Relaxed surfaces of Hf3CN (R-3)

Miller indices refer to the conventional cell with roughly a = 5.6 Å, c = 16.0 Å. A slab's termination, or an adsorbate's site, needn't be the most stable one. Unless it was free, the lattice is the bulk crystal's, which may come from another functional.

A (01-12) slab (6 C, 18 Hf and 6 N atoms), relaxed in r2SCAN:
30
Lattice="5.6049 0 0 0 6.1642 0 0 0 25.9466" pbc="T T F"
Hf 1.021 4.229 7.616
Hf 1.755 1.124 7.668
C 2.878 5.255 7.949
N 5.565 2.157 8.038
Hf 4.627 0.26 8.77
Hf 3.802 3.348 8.772
N 2.811 1.43 9.537
C 0 4.529 9.546
Hf 0.945 2.558 10.236
Hf 1.896 5.612 10.244
Hf 3.7 1.635 11.615
Hf 4.7 4.705 11.623
N 2.837 5.779 12.249
C 5.583 2.686 12.251
Hf 0.99 0.799 12.978
Hf 1.812 3.885 12.968
C 2.825 1.998 13.695
N 5.571 5.069 13.698
Hf 4.707 3.049 14.332
Hf 3.707 6.143 14.324
Hf 1.858 2.126 15.711
Hf 0.907 5.237 15.703
C 2.802 0.155 16.401
N 5.596 3.254 16.41
Hf 4.606 1.336 17.174
Hf 3.78 4.424 17.176
N 2.842 2.527 17.909
C 5.529 5.594 17.997
Hf 1.782 0.455 18.331
Hf 1.047 3.56 18.278

A (0001) slab (6 C, 18 Hf and 6 N atoms), relaxed in r2SCAN:
30
Lattice="5.6049 0 0 -2.8024 4.854 0 0 0 30.5899" pbc="T T F"
N 0 0 7.912
Hf 3.787 0.072 8.85
Hf 0.972 1.538 8.85
Hf 3.649 3.244 8.85
C 0 3.236 9.859
C 2.802 1.618 10.109
Hf -0.881 1.645 11.371
Hf 1.819 3.269 11.371
Hf -0.938 4.795 11.371
N 0 0 12.59
N 0 3.236 12.714
Hf 0.904 1.58 13.989
Hf -1.886 3.281 13.989
Hf 0.982 4.847 13.989
C 2.802 1.618 15.213
C 0 0 15.377
Hf 1.898 0.038 16.601
Hf 4.623 1.625 16.601
Hf 1.886 3.191 16.601
N 0 3.236 17.876
N 2.802 1.618 18
Hf 0.938 1.677 19.219
Hf -1.819 3.203 19.219
Hf 0.881 4.827 19.219
C 0 0 20.481
C 0 3.236 20.731
Hf 1.831 0.08 21.74
Hf 4.62 1.546 21.74
Hf 1.956 3.228 21.74
N 2.802 1.618 22.678

A (10-14) slab (8 C, 24 Hf and 8 N atoms), relaxed in r2SCAN:
40
Lattice="5.6049 0 0 0 8.3314 0 0 0 27.2319" pbc="T T F"
Hf 1.733 7.178 7.65
C 5.557 6.46 8.452
Hf 4.852 0.374 8.632
Hf 0.947 4.358 8.646
N 0.153 2.354 8.7
C 2.829 7.911 9.34
N 2.76 3.723 9.476
Hf 3.681 5.781 9.528
Hf 1.937 1.627 9.633
Hf 4.588 2.885 10.547
Hf 0.99 7.029 10.608
Hf 3.75 8.257 11.507
Hf 1.902 4.106 11.619
N 2.809 6.193 11.609
C 2.804 2 11.674
C 0.008 3.346 12.534
N 5.604 7.517 12.53
Hf 0.915 1.243 12.617
Hf 4.685 5.41 12.611
Hf 3.797 2.465 13.62
Hf 1.808 6.657 13.612
Hf 0.92 3.712 14.621
Hf 4.69 7.878 14.615
N 0.001 1.605 14.702
C 5.597 5.776 14.698
N 2.796 2.928 15.623
Hf 3.703 5.015 15.613
C 2.801 7.121 15.558
Hf 1.855 0.865 15.725
Hf 4.615 2.093 16.624
Hf 1.017 6.236 16.685
Hf 3.668 7.494 17.599
Hf 1.924 3.341 17.704
N 2.845 5.398 17.756
C 2.776 1.21 17.892
N 5.451 6.768 18.531
Hf 0.752 0.416 18.6
Hf 4.658 4.763 18.586
C 0.048 2.661 18.78
Hf 3.872 1.944 19.582

A (11-23) slab (10 C, 30 Hf and 10 N atoms), relaxed in r2SCAN:
50
Lattice="6.1642 0 0 2.5481 9.3675 0 0 0 27.289" pbc="T T F"
N 7.488 6.466 8.035
Hf 3.818 0.748 8.527
C 2.743 2.634 8.488
C 4.573 8.874 8.544
Hf 5.604 6.853 8.597
Hf 4.715 3.655 8.673
Hf 0.88 1.455 8.935
Hf 1.68 4.584 8.939
Hf 2.65 7.751 8.897
N 5.773 5.098 9.882
N 5.065 2.017 9.974
Hf 3.032 2.495 10.967
Hf 3.885 5.692 10.98
Hf 4.761 8.734 10.992
C 2.693 7.643 11.096
C 1.98 4.512 11.196
Hf 5.252 0.269 11.372
Hf 6.164 3.402 11.383
Hf 6.962 6.453 11.379
N 3.234 0.79 12.374
N 5.067 7.011 12.461
Hf 3.05 7.55 13.389
Hf 1.335 1.362 13.454
Hf 2.149 4.397 13.469
C 6.304 3.314 13.632
C 5.612 0.152 13.657
Hf 4.416 2.104 13.835
Hf 6.151 8.436 13.82
Hf 5.25 5.284 13.9
N 3.234 5.822 14.828
N 2.518 2.675 14.915
Hf 5.752 0.064 15.906
Hf 6.664 3.197 15.917
Hf 7.502 6.38 15.91
C 6.32 8.321 16.093
C 5.607 5.19 16.193
Hf 2.72 0.971 16.322
Hf 3.539 4.099 16.297
Hf 4.415 7.141 16.309
N 0.687 1.449 17.315
N 2.527 7.735 17.407
Hf 6.62 8.249 18.35
Hf 4.872 2.011 18.354
Hf 5.65 5.082 18.392
Hf 3.585 9.178 18.616
C 3.727 3.959 18.745
Hf 2.697 5.98 18.692
C 3.008 0.832 18.801
Hf 1.934 2.718 18.762
N 6.977 6.368 19.254

A (01-15) slab (8 C, 24 Hf and 8 N atoms), relaxed in r2SCAN with the first 15 atoms held:
40
Lattice="5.6049 0 0 2.8024 9.6422 0 0 0 25.2558" pbc="T T F"
Hf 7.487 9.233 10.76
Hf 6.525 3.823 11.158
C 5.605 5.898 11.475
Hf 4.621 7.927 11.607
N 2.802 0.309 11.776
Hf 3.701 2.393 12.085
Hf 7.509 6.59 12.474
N 2.802 8.675 12.782
Hf 0.984 1.056 12.952
C 5.605 3.085 13.084
Hf 4.685 5.16 13.401
Hf 6.525 9.393 13.799
C 2.802 1.826 14.116
Hf 1.818 3.855 14.248
N 2.802 5.878 14.417
Hf 6.619 9.377 7.746
C 3.001 1.66 7.877
Hf 1.907 3.591 8.307
Hf 3.681 7.892 8.592
C 5.619 0.253 8.744
Hf 4.708 2.344 9.111
N 5.642 4.336 9.063
N 5.593 8.512 9.424
Hf 6.508 6.48 9.48
Hf 1.917 0.968 9.785
N 2.818 3.115 10.162
Hf 3.821 5.124 10.236
C 2.806 7.169 10.405
Hf 3.697 7.979 14.692
Hf 4.675 2.485 15.04
N 5.547 4.552 15.491
Hf 6.579 6.6 15.631
Hf 1.863 1.042 15.943
C 5.651 8.68 15.886
Hf 3.691 5.346 16.337
Hf 7.556 9.438 16.795
N 5.68 1.81 16.926
C 2.737 7.342 16.89
Hf 6.379 3.695 17.183
Hf 4.644 7.892 17.599

A (11-26) slab (12 C, 36 Hf and 12 N atoms), relaxed in r2SCAN:
60
Lattice="8.3314 0 0 -3.7706 8.9457 0 0 0 25.2531" pbc="T T F"
C 5.753 0.672 7.562
Hf 3.601 1.416 7.682
Hf 2.737 4.622 7.664
C 3.449 6.671 7.711
Hf 1.289 7.506 7.697
N 1.537 0.626 7.918
N -0.729 6.634 8.056
Hf 4.094 8.82 8.093
Hf 5.568 5.855 8.207
Hf 6.513 2.667 8.269
Hf 1.241 2.241 9.392
Hf -1.306 8.264 9.431
Hf -0.019 5.221 9.478
N 6.201 4.353 9.629
N 7.489 1.418 9.727
C 2.029 4.368 9.657
C 3.354 1.396 9.84
Hf 5.423 0.466 10.07
Hf 4.122 3.517 10.083
Hf 2.925 6.469 10.121
Hf 7.043 3.009 11.336
Hf 5.822 5.898 11.347
Hf 8.258 0.003 11.38
C -1.796 8.017 11.626
N 2.408 8.025 11.619
C -0.414 5.076 11.728
N 3.744 5.096 11.719
Hf 1.665 4.19 11.948
Hf 2.865 1.156 12.001
Hf 0.335 7.194 12.014
Hf 5.806 0.662 13.239
Hf 4.476 3.666 13.305
Hf 3.276 6.7 13.252
N 2.397 2.76 13.535
C 6.555 2.78 13.526
N -0.037 8.777 13.634
C 4.167 8.784 13.627
Hf 0.319 1.958 13.906
Hf -0.902 4.847 13.917
Hf -2.117 7.853 13.873
Hf 3.216 1.387 15.132
Hf 2.019 4.339 15.171
Hf 0.718 7.39 15.183
C 2.787 6.46 15.413
N -1.348 6.438 15.527
N -0.06 3.503 15.625
C 4.112 3.488 15.596
Hf 6.16 2.635 15.775
Hf 3.676 8.538 15.823
Hf 4.9 5.615 15.862
Hf 0.573 2.001 17.046
Hf -0.372 5.189 16.984
N 6.87 1.222 17.198
Hf -1.724 7.982 17.16
N 4.604 7.23 17.335
C 2.692 1.185 17.543
Hf 4.852 0.35 17.557
Hf 3.404 3.234 17.589
Hf 2.54 6.44 17.571
C 0.388 7.184 17.691

A (2-1-13) slab (10 C, 30 Hf and 10 N atoms), relaxed in r2SCAN:
50
Lattice="6.1642 0 0 2.5481 9.3675 0 0 0 27.2741" pbc="T T F"
C 5.281 6.828 7.966
N 1.417 1.321 8.512
Hf 5.596 0.282 8.624
Hf 6.515 3.202 8.597
N 2.143 4.386 8.569
Hf 7.218 6.392 8.575
Hf 3.29 2.442 8.922
Hf 4.016 5.463 8.925
Hf 5.039 8.755 8.922
C 7.108 8.178 9.831
C 5.251 1.918 9.965
Hf 1.112 1.403 10.961
Hf 1.943 4.536 11.004
Hf 2.818 7.599 10.98
N 4.001 5.627 11.091
N 4.737 8.752 11.18
Hf 5.898 6.805 11.3
Hf 4.17 0.495 11.378
Hf 5.069 3.654 11.393
C 0.925 3.111 12.382
C 7.78 6.279 12.439
Hf 3.627 5.714 13.387
Hf 4.532 8.862 13.444
Hf 2.823 2.547 13.471
N 3.995 0.565 13.613
N 4.717 3.772 13.661
Hf 5.889 1.79 13.803
Hf 6.729 4.843 13.83
Hf 7.634 7.991 13.887
C 3.48 7.425 14.835
C 1.623 1.226 14.892
Hf 3.644 0.684 15.881
Hf 4.543 3.842 15.896
Hf 5.363 6.9 15.974
N 6.523 4.953 16.094
N 7.259 8.078 16.184
Hf 1.436 2.934 16.313
Hf 2.278 6.106 16.294
Hf 3.153 9.169 16.27
C 3.461 2.419 17.309
C 4.153 5.527 17.443
Hf 7.245 8.241 18.349
Hf 5.422 1.896 18.352
Hf 6.221 4.95 18.352
Hf 3.116 4.055 18.65
Hf 2.197 1.135 18.677
Hf 4.043 7.313 18.699
N 2.954 9.318 18.705
N 1.132 3.016 18.762
C 5.979 6.877 19.308

A (10-17) slab (12 C, 36 Hf and 12 N atoms), relaxed in r2SCAN with the first 23 atoms held:
60
Lattice="5.6049 0 0 -2.8024 12.4821 0 0 0 26.9883" pbc="T T F"
Hf -1.818 9.746 11.327
C 2.802 0.699 11.58
Hf -0.92 4.267 11.695
Hf 0.92 11.158 11.981
C 0 2.243 12.096
Hf 1.818 5.679 12.349
N 0 9.149 12.586
Hf 0.898 0.222 12.698
Hf -0.898 7.124 13.019
N 2.802 10.68 13.131
Hf 3.787 1.668 13.368
C 0 5.103 13.621
Hf 1.883 8.671 13.735
Hf 0.92 3.08 14.022
C 2.802 6.648 14.136
Hf -0.984 10.083 14.389
N 0 1.071 14.627
Hf 3.701 4.627 14.738
Hf 1.904 11.529 15.059
N 2.802 2.602 15.171
Hf 0.984 6.072 15.408
C 2.802 9.508 15.661
Hf 1.883 0.593 15.776
Hf 1.969 7.805 7.689
Hf 0.87 2.135 8.054
C 2.773 5.885 8.071
Hf -0.824 9.32 8.409
N 0.093 0.358 8.589
Hf 3.582 3.918 8.735
Hf 1.998 10.811 8.919
N 2.676 1.903 8.989
Hf 0.964 5.389 9.393
C 2.862 8.794 9.382
C -0.048 3.389 9.53
Hf -0.949 12.337 9.744
Hf 3.699 6.766 9.976
C 0.07 10.363 10.008
Hf 4.575 1.344 10.294
N 2.76 4.723 10.554
Hf 0.922 8.291 10.66
Hf 1.811 2.75 10.984
N -0.014 6.28 11.105
Hf 3.693 7.497 16.064
C 0.004 11.057 16.161
Hf 4.63 2.019 16.375
N 2.809 5.458 16.636
Hf 0.919 9.01 16.708
Hf 1.895 3.465 17.083
N 0.063 6.993 17.361
Hf -1.816 10.467 17.429
Hf -0.903 4.985 17.689
C 2.876 1.398 17.854
Hf 0.881 11.725 18.185
Hf 1.93 6.278 18.317
C 0.011 3.015 18.367
N -0.01 9.771 18.59
Hf 0.852 1.002 18.653
N 2.791 11.656 18.84
Hf -0.811 7.96 18.952
Hf 3.766 2.701 19.281
